Relaxed crystal structures

Fe2Zn (C2/m), relaxed in r2SCAN:
{"group": "C2/m", "cell": {"a": 4.064, "b": 2.968, "c": 12.35, "beta": 91.16}, "sites": [["Fe", "4i", 0.2541, 0, 0.0809], ["Fe", "4i", 0.7624, 0, 0.241], ["Zn", "4i", 0.2768, 0, 0.4093]]}

TiFe24Zn7 (Cm), relaxed in r2SCAN:
{"group": "Cm", "cell": {"a": 8.239, "b": 5.846, "c": 16.378, "beta": 90.31}, "sites": [["Ti", "2a", 0.0046, 0, 0.0057], ["Zn", "2a", 0.4732, 0, 0], ["Zn", "4b", 0.2381, 0.2768, -0.0011], ["Fe", "2a", 0.256, 0, 0.1262], ["Fe", "2a", 0.7647, 0, 0.1314], ["Fe", "4b", 0.0103, 0.2534, 0.127], ["Fe", "2a", 0.0132, 0, 0.2494], ["Fe", "2a", 0.5133, 0, 0.2495], ["Fe", "4b", 0.2631, 0.2489, 0.2504], ["Fe", "2a", 0.2649, 0, 0.3712], ["Fe", "2a", 0.7645, 0, 0.3711], ["Fe", "4b", 0.0147, 0.2497, 0.3715], ["Fe", "2a", 0.0161, 0, 0.4926], ["Fe", "2a", 0.516, 0, 0.4928], ["Fe", "4b", 0.266, 0.2504, 0.4926], ["Fe", "2a", 0.2672, 0, 0.6143], ["Fe", "2a", 0.7675, 0, 0.6145], ["Fe", "4b", 0.0173, 0.2495, 0.6142], ["Fe", "2a", 0.018, 0, 0.7373], ["Fe", "2a", 0.5194, 0, 0.7347], ["Fe", "4b", 0.2686, 0.2469, 0.7355], ["Zn", "2a", 0.2585, 0, 0.8685], ["Zn", "2a", 0.7841, 0, 0.8618], ["Zn", "4b", 0.0214, 0.2657, 0.8635]]}

TiFe40Zn7 (Cm), relaxed in r2SCAN:
{"group": "Cm", "cell": {"a": 8.187, "b": 5.817, "c": 24.469, "beta": 90.21}, "sites": [["Ti", "2a", 0.0053, 0, 0.0039], ["Zn", "2a", 0.4732, 0, 0], ["Zn", "4b", 0.2386, 0.2773, -0.0008], ["Fe", "2a", 0.2556, 0, 0.0848], ["Fe", "2a", 0.7638, 0, 0.0882], ["Fe", "4b", 0.0095, 0.2533, 0.0853], ["Fe", "2a", 0.0121, 0, 0.1676], ["Fe", "2a", 0.5122, 0, 0.1676], ["Fe", "4b", 0.262, 0.2489, 0.1683], ["Fe", "2a", 0.2635, 0, 0.2495], ["Fe", "2a", 0.7629, 0, 0.2495], ["Fe", "4b", 0.0132, 0.2495, 0.2498], ["Fe", "2a", 0.0143, 0, 0.3316], ["Fe", "2a", 0.514, 0, 0.3317], ["Fe", "4b", 0.2642, 0.2502, 0.3314], ["Fe", "2a", 0.2652, 0, 0.4135], ["Fe", "2a", 0.7649, 0, 0.4135], ["Fe", "4b", 0.015, 0.2499, 0.4133], ["Fe", "2a", 0.016, 0, 0.4953], ["Fe", "2a", 0.516, 0, 0.4954], ["Fe", "4b", 0.266, 0.25, 0.4954], ["Fe", "2a", 0.2668, 0, 0.5772], ["Fe", "2a", 0.7671, 0, 0.5771], ["Fe", "4b", 0.017, 0.2503, 0.5773], ["Fe", "2a", 0.018, 0, 0.6589], ["Fe", "2a", 0.518, 0, 0.659], ["Fe", "4b", 0.268, 0.2501, 0.659], ["Fe", "2a", 0.2688, 0, 0.7407], ["Fe", "2a", 0.7694, 0, 0.7409], ["Fe", "4b", 0.019, 0.2498, 0.7408], ["Fe", "2a", 0.0194, 0, 0.8235], ["Fe", "2a", 0.5209, 0, 0.8219], ["Fe", "4b", 0.2699, 0.2471, 0.8224], ["Zn", "2a", 0.2601, 0, 0.9116], ["Zn", "2a", 0.7845, 0, 0.9072], ["Zn", "4b", 0.0223, 0.2648, 0.9083]]}

TiFe40Zn7 (P-42m), relaxed in r2SCAN:
{"group": "P-42m", "cell": {"a": 5.787, "c": 17.259}, "sites": [["Ti", "1a", 0, 0, 0], ["Zn", "1d", 0.5, 0.5, 0], ["Zn", "2f", 0.5, 0, 0.5], ["Zn", "4n", 0.2502, 0.2502, 0.2507], ["Fe", "2e", 0.5, 0, 0], ["Fe", "1c", 0, 0, 0.5], ["Fe", "1b", 0.5, 0.5, 0.5], ["Fe", "2g", 0, 0, 0.1675], ["Fe", "2h", 0.5, 0.5, 0.167], ["Fe", "4m", 0, 0.5, 0.1657], ["Fe", "2g", 0, 0, 0.3352], ["Fe", "2h", 0.5, 0.5, 0.335], ["Fe", "4m", 0, 0.5, 0.3348], ["Fe", "4n", 0.252, 0.252, 0.0848], ["Fe", "4n", 0.2502, 0.2502, 0.4161], ["Fe", "4n", 0.25, 0.25, 0.5848], ["Fe", "4n", 0.2498, 0.2498, 0.7491], ["Fe", "4n", 0.2521, 0.2521, 0.914]]}
